Relaxed structures from a DFT study of Si(nPr)Cl3 adsorbed on amorphous Si2N2O with 1.7 NH2, 3.4 OH and 3.4 NH per nm²

They can include metastable forms and reference structures, such as a clean host or a free molecule. Learned potentials proposed many of the starting structures, and made any amorphous part.

A slab (C3Cl3H31N38O18Si36), relaxed in r2SCAN+rVV10 with the first 43 atoms held:
129
Lattice="10.922 0 0 0.0679 10.7905 0 0 0 33" pbc="T T F"
H 0.708 9.594 5
H 10.115 7.177 5.79
N 0.896 10.101 5.853
H 7.609 5.787 5.981
H 4.85 7.588 6.139
H 3.106 3.447 6.18
H 0.412 4.178 6.151
H 6.426 8.573 6.28
H 3.903 5.499 6.486
H 7.761 3.693 6.649
O 9.733 1.228 6.785
H 4.053 0.94 6.923
N 7.094 8.241 6.956
Si 10.594 10.637 6.956
N 2.712 3.195 7.079
Si 4.576 6.609 7.206
Si 7.427 6.565 7.23
Si 10.137 7.73 7.165
N 9.49 9.339 7.226
N 7.232 0.273 7.261
Si 1.631 9.395 7.302
H 3.095 9.39 7.338
N 7.762 3.068 7.436
Si 1.142 3.917 7.402
H 6.286 0.528 7.525
Si 8.35 1.5 7.583
N 0.922 7.84 7.628
Si 3.59 1.934 7.909
Si 7.85 9.495 7.861
N 6.018 6.035 8.082
N 8.939 6.819 8.06
N 0.775 10.541 8.269
N 3.588 7.161 8.469
O 0.424 2.97 8.571
N 1.164 5.246 8.554
Si 1.85 6.815 8.665
O 4.874 2.335 8.835
O 2.588 1.441 9.069
Si 8.107 3.356 9.133
N 8.503 1.684 9.304
N 9.365 4.446 9.44
Si 9.002 6.091 9.548
Si 0.161 4.258 9.594
Si 1.457 0.441 9.608
N 7.65 9.657 9.614
Si 6.161 5.465 9.728
N 6.686 3.828 9.954
Si 3.834 7.178 10.187
Si 7.764 0.537 10.254
Si 5.566 2.565 10.291
O 10.335 6.606 10.294
N 2.102 7.257 10.347
O 2.448 10.036 10.27
N 7.522 6.308 10.383
O 4.795 5.892 10.498
N 0.431 1.042 10.886
N 6.266 1.109 10.97
O 4.391 8.381 11.133
Si 1.803 8.781 11.066
N 0.132 9.108 11.072
O 4.599 3.362 11.303
N 0.421 4.02 11.323
Si 7.955 9.213 11.329
N 8.796 10.731 11.535
Si 10.42 7.642 11.553
Si 10.463 10.615 11.679
Si 0.833 2.418 11.868
Si 7.996 6.41 12.025
N 8.82 7.912 11.974
N 2.451 2.232 12.329
N 6.637 9.344 12.436
Si 5.929 0.192 12.465
Si 3.679 3.377 12.605
Si 10.747 5.075 12.707
N 0.361 6.746 12.706
N 2.309 8.684 12.716
Si 3.986 8.983 12.651
N 8.982 5.153 12.754
N 4.314 10.69 12.765
O 3.173 4.824 13.104
O 10.902 2.15 13.265
N 6.859 6.444 13.275
O 10.718 10.471 13.307
Si 3.244 1.133 13.42
O 6.606 1.041 13.699
Si 6.443 8.088 13.707
Si 1.374 7.679 13.777
N 4.361 2.431 13.891
N 4.771 8.202 13.934
O 6.738 3.775 13.965
Si 7.723 5.072 13.993
Si 0.328 0.877 14.23
N 0.602 4.577 14.156
Si 6.006 2.381 14.41
H 4.246 7.448 14.372
N 2.011 0.672 14.515
H 0.333 3.683 14.537
Si 2.244 5.016 14.466
H 10.79 9.107 14.519
N 2.347 6.683 14.781
O 0.506 8.488 14.902
O 7.325 8.48 15.032
H 2.276 10.726 15.183
H 3.344 3.379 15.438
H 7.833 7.745 15.404
N 8.367 5.359 15.535
H 9.364 5.505 15.613
H 9.549 0.909 15.669
O 10.509 0.964 15.665
O 2.814 4.146 15.713
H 2.234 6.928 15.759
H 3.951 9.239 16.031
N 6.283 2.193 16.08
H 7.995 4.913 16.36
H 6.158 1.281 16.493
H 3.914 0.086 16.663
H 5.995 2.913 16.727
H 6.197 9.765 16.787
Cl 5.109 6.397 16.952
C 4.034 9.82 16.955
H 1.919 9.769 17.436
C 5.429 9.578 17.545
C 2.876 9.503 17.89
H 2.838 8.438 18.133
Si 5.823 7.883 18.175
Cl 7.851 7.666 18.337
H 5.62 10.253 18.389
H 2.963 10.048 18.832
Cl 5.04 7.545 20.033

A slab (C3Cl3H31N38O18Si36), relaxed in r2SCAN+rVV10 with the first 43 atoms held:
129
Lattice="10.922 0 0 0.0679 10.7905 0 0 0 33" pbc="T T F"
H 0.708 9.594 5
H 10.115 7.177 5.79
N 0.896 10.101 5.853
H 7.609 5.787 5.981
H 4.85 7.588 6.139
H 3.106 3.447 6.18
H 0.412 4.178 6.151
H 6.426 8.573 6.28
H 3.903 5.499 6.486
H 7.761 3.693 6.649
O 9.733 1.228 6.785
H 4.053 0.94 6.923
N 7.094 8.241 6.956
Si 10.594 10.637 6.956
N 2.712 3.195 7.079
Si 4.576 6.609 7.206
Si 7.427 6.565 7.23
Si 10.137 7.73 7.165
N 9.49 9.339 7.226
N 7.232 0.273 7.261
Si 1.631 9.395 7.302
H 3.095 9.39 7.338
N 7.762 3.068 7.436
Si 1.142 3.917 7.402
H 6.286 0.528 7.525
Si 8.35 1.5 7.583
N 0.922 7.84 7.628
Si 3.59 1.934 7.909
Si 7.85 9.495 7.861
N 6.018 6.035 8.082
N 8.939 6.819 8.06
N 0.775 10.541 8.269
N 3.588 7.161 8.469
O 0.424 2.97 8.571
N 1.164 5.246 8.554
Si 1.85 6.815 8.665
O 4.874 2.335 8.835
O 2.588 1.441 9.069
Si 8.107 3.356 9.133
N 8.503 1.684 9.304
N 9.365 4.446 9.44
Si 9.002 6.091 9.548
Si 0.161 4.258 9.594
Si 1.457 0.441 9.608
N 7.651 9.657 9.614
Si 6.161 5.465 9.728
N 6.686 3.828 9.954
Si 3.834 7.179 10.188
Si 7.764 0.536 10.254
Si 5.567 2.565 10.29
O 10.335 6.606 10.294
N 2.102 7.257 10.347
O 2.448 10.036 10.271
N 7.522 6.308 10.384
O 4.796 5.893 10.498
N 0.43 1.042 10.885
N 6.265 1.108 10.968
O 4.391 8.38 11.137
Si 1.802 8.781 11.067
N 0.131 9.107 11.073
O 4.6 3.362 11.301
N 0.419 4.02 11.323
Si 7.956 9.213 11.328
N 8.797 10.73 11.536
Si 10.419 7.641 11.554
Si 10.464 10.614 11.68
Si 0.831 2.418 11.867
Si 7.995 6.409 12.026
N 8.819 7.912 11.975
N 2.45 2.232 12.326
N 6.636 9.344 12.435
Si 5.928 0.193 12.463
Si 3.678 3.377 12.601
Si 10.745 5.074 12.71
N 0.36 6.744 12.706
N 2.309 8.683 12.717
Si 3.985 8.984 12.655
N 8.979 5.153 12.76
N 4.314 10.691 12.766
O 3.172 4.823 13.1
O 10.899 2.15 13.262
N 6.854 6.443 13.272
O 10.721 10.47 13.307
Si 3.242 1.135 13.42
O 6.61 1.043 13.693
Si 6.442 8.09 13.703
Si 1.377 7.674 13.776
N 4.36 2.432 13.888
N 4.769 8.204 13.941
O 6.737 3.77 13.976
Si 7.715 5.072 13.994
Si 0.326 0.879 14.23
N 0.602 4.577 14.158
Si 6.002 2.374 14.412
H 4.235 7.443 14.36
N 2.009 0.682 14.517
H 0.33 3.687 14.546
Si 2.246 5.013 14.465
H 10.793 9.099 14.525
N 2.355 6.68 14.779
O 0.508 8.478 14.904
O 7.323 8.477 15.028
H 2.277 10.745 15.196
H 3.345 3.377 15.438
H 7.795 7.729 15.418
N 8.331 5.367 15.552
H 9.325 5.536 15.63
H 9.546 0.892 15.666
O 10.505 0.968 15.663
O 2.813 4.141 15.711
H 2.199 6.905 15.757
N 6.263 2.163 16.083
H 4.289 10.316 16.195
H 7.995 4.835 16.341
H 6.203 1.228 16.457
H 5.24 8.148 16.463
H 2.971 9.209 16.527
H 5.897 2.83 16.745
C 3.838 9.701 16.983
C 4.869 8.636 17.367
H 2.624 0.563 17.797
H 5.748 9.1 17.832
Cl 5.403 5.585 18.087
C 3.384 10.582 18.138
Cl 2.338 6.843 18.275
Si 4.326 7.284 18.503
H 4.168 0.286 18.612
H 2.874 9.998 18.908
Cl 4.625 7.731 20.471

A slab (C3Cl3H31N38O18Si36), relaxed in r2SCAN+rVV10 with the first 43 atoms held:
129
Lattice="10.922 0 0 0.0679 10.7905 0 0 0 33" pbc="T T F"
H 0.708 9.594 5
H 10.115 7.177 5.79
N 0.896 10.101 5.853
H 7.609 5.787 5.981
H 4.85 7.588 6.139
H 3.106 3.447 6.18
H 0.412 4.178 6.151
H 6.426 8.573 6.28
H 3.903 5.499 6.486
H 7.761 3.693 6.649
O 9.733 1.228 6.785
H 4.053 0.94 6.923
N 7.094 8.241 6.956
Si 10.594 10.637 6.956
N 2.712 3.195 7.079
Si 4.576 6.609 7.206
Si 7.427 6.565 7.23
Si 10.137 7.73 7.165
N 9.49 9.339 7.226
N 7.232 0.273 7.261
Si 1.631 9.395 7.302
H 3.095 9.39 7.338
N 7.762 3.068 7.436
Si 1.142 3.917 7.402
H 6.286 0.528 7.525
Si 8.35 1.5 7.583
N 0.922 7.84 7.628
Si 3.59 1.934 7.909
Si 7.85 9.495 7.861
N 6.018 6.035 8.082
N 8.939 6.819 8.06
N 0.775 10.541 8.269
N 3.588 7.161 8.469
O 0.424 2.97 8.571
N 1.164 5.246 8.554
Si 1.85 6.815 8.665
O 4.874 2.335 8.835
O 2.588 1.441 9.069
Si 8.107 3.356 9.133
N 8.503 1.684 9.304
N 9.365 4.446 9.44
Si 9.002 6.091 9.548
Si 0.161 4.258 9.594
Si 1.458 0.441 9.608
N 7.653 9.656 9.615
Si 6.163 5.467 9.73
N 6.687 3.829 9.954
Si 3.835 7.18 10.188
Si 7.766 0.536 10.254
Si 5.568 2.565 10.289
O 10.339 6.61 10.28
N 2.104 7.259 10.346
O 2.451 10.038 10.27
N 7.524 6.308 10.392
O 4.797 5.894 10.499
N 0.433 1.041 10.887
N 6.266 1.107 10.965
O 4.39 8.379 11.141
Si 1.807 8.783 11.065
N 0.136 9.109 11.073
O 4.602 3.365 11.301
N 0.419 4.016 11.321
Si 7.959 9.212 11.33
Si 10.425 7.638 11.543
N 8.8 10.73 11.536
Si 10.467 10.615 11.679
Si 0.835 2.417 11.869
Si 8 6.415 12.036
N 8.828 7.914 11.973
N 2.455 2.233 12.325
N 6.639 9.343 12.436
Si 5.93 0.191 12.459
Si 3.682 3.381 12.602
Si 10.746 5.067 12.706
N 0.37 6.73 12.683
N 2.309 8.682 12.718
Si 3.986 8.982 12.66
N 8.983 5.154 12.761
N 4.315 10.692 12.764
O 3.178 4.829 13.102
O 10.904 2.148 13.267
N 6.879 6.462 13.303
O 10.731 10.474 13.307
Si 3.252 1.139 13.42
O 6.615 1.044 13.684
Si 6.446 8.107 13.725
Si 1.371 7.662 13.758
N 4.367 2.437 13.888
N 4.77 8.21 13.948
O 6.744 3.771 13.961
Si 7.725 5.071 14.005
Si 0.337 0.879 14.233
N 0.61 4.574 14.152
Si 6.013 2.376 14.403
H 4.239 7.468 14.401
N 2.021 0.702 14.526
Si 2.247 5.017 14.463
H 10.759 9.088 14.45
H 0.323 3.7 14.562
N 2.346 6.687 14.782
O 0.445 8.45 14.854
O 7.319 8.546 15.037
H 2.247 0.061 15.278
H 3.343 3.382 15.433
H 7.755 7.824 15.503
N 8.311 5.3 15.581
H 9.579 0.79 15.702
O 10.528 0.948 15.675
O 2.822 4.153 15.713
H 9.255 5.644 15.7
H 2.143 6.893 15.756
N 6.291 2.164 16.072
H 4.12 9.705 16.228
H 8.087 4.625 16.298
H 6.22 1.227 16.441
H 1.546 9.35 16.555
H 5.93 2.829 16.739
C 4.129 9.978 17.289
H 3.86 0.259 17.376
C 1.668 9.491 17.634
Cl 9.413 8.982 17.689
H 5.14 9.79 17.653
H 1.417 10.537 17.845
Cl 0.63 6.466 17.886
H 3.302 8.1 17.936
C 3.1 9.167 18.074
Si 0.341 8.443 18.367
H 3.209 9.362 19.144
Cl 0.332 8.574 20.405
